Relaxed crystal structures

Bi4ZnO9 (P2/c), relaxed in r2SCAN:
{"group": "P2/c", "cell": {"a": 8.088, "b": 5.689, "c": 11.117, "beta": 127.99}, "sites": [["Bi", "4g", 0.205, 0.1853, 0.0628], ["Bi", "4g", 0.3697, 0.2836, 0.8487], ["Zn", "2e", 0, 0.21, 0.25], ["O", "2f", 0.5, 0.0514, 0.25], ["O", "4g", 0.1211, 0.1455, 0.6118], ["O", "4g", 0.1686, 0.3783, 0.2039], ["O", "4g", 0.2404, 0.0011, 0.4133], ["O", "4g", 0.3099, 0.4538, 0.9993]]}

ZnSb4O9 (P2/c), relaxed in r2SCAN:
{"group": "P2/c", "cell": {"a": 8.323, "b": 5.518, "c": 10.511, "beta": 129.82}, "sites": [["Sb", "4g", 0.2053, 0.1749, 0.0602], ["Sb", "4g", 0.3306, 0.2953, 0.8402], ["Zn", "2e", 0, 0.2547, 0.25], ["O", "2f", 0.5, 0.1033, 0.25], ["O", "4g", 0.1192, 0.1366, 0.613], ["O", "4g", 0.1785, 0.377, 0.1967], ["O", "4g", 0.2281, 0.0026, 0.4102], ["O", "4g", 0.2177, 0.4475, 0.9451]]}

CdSb4O9 (P2/c), relaxed in r2SCAN:
{"group": "P2/c", "cell": {"a": 8.158, "b": 5.706, "c": 10.579, "beta": 129.07}, "sites": [["Sb", "4g", 0.2104, 0.1772, 0.0561], ["Sb", "4g", 0.3445, 0.2816, 0.8348], ["Cd", "2e", 0, 0.2616, 0.25], ["O", "2f", 0.5, 0.0904, 0.25], ["O", "4g", 0.1155, 0.1224, 0.6156], ["O", "4g", 0.1899, 0.3952, 0.1838], ["O", "4g", 0.2576, 0.0004, 0.4221], ["O", "4g", 0.2286, 0.4332, 0.9377]]}

Bi4CdO9 (P2/c), relaxed in r2SCAN:
{"group": "P2/c", "cell": {"a": 8.234, "b": 5.769, "c": 11.298, "beta": 129.93}, "sites": [["Bi", "4g", 0.204, 0.1906, 0.0536], ["Bi", "4g", 0.3875, 0.26, 0.8557], ["Cd", "2e", 0, 0.2661, 0.25], ["O", "2f", 0.5, 0.0562, 0.25], ["O", "4g", 0.1187, 0.1146, 0.6255], ["O", "4g", 0.1929, 0.4019, 0.192], ["O", "4g", 0.2728, 0.0142, 0.4325], ["O", "4g", 0.273, 0.45, 0.9615]]}
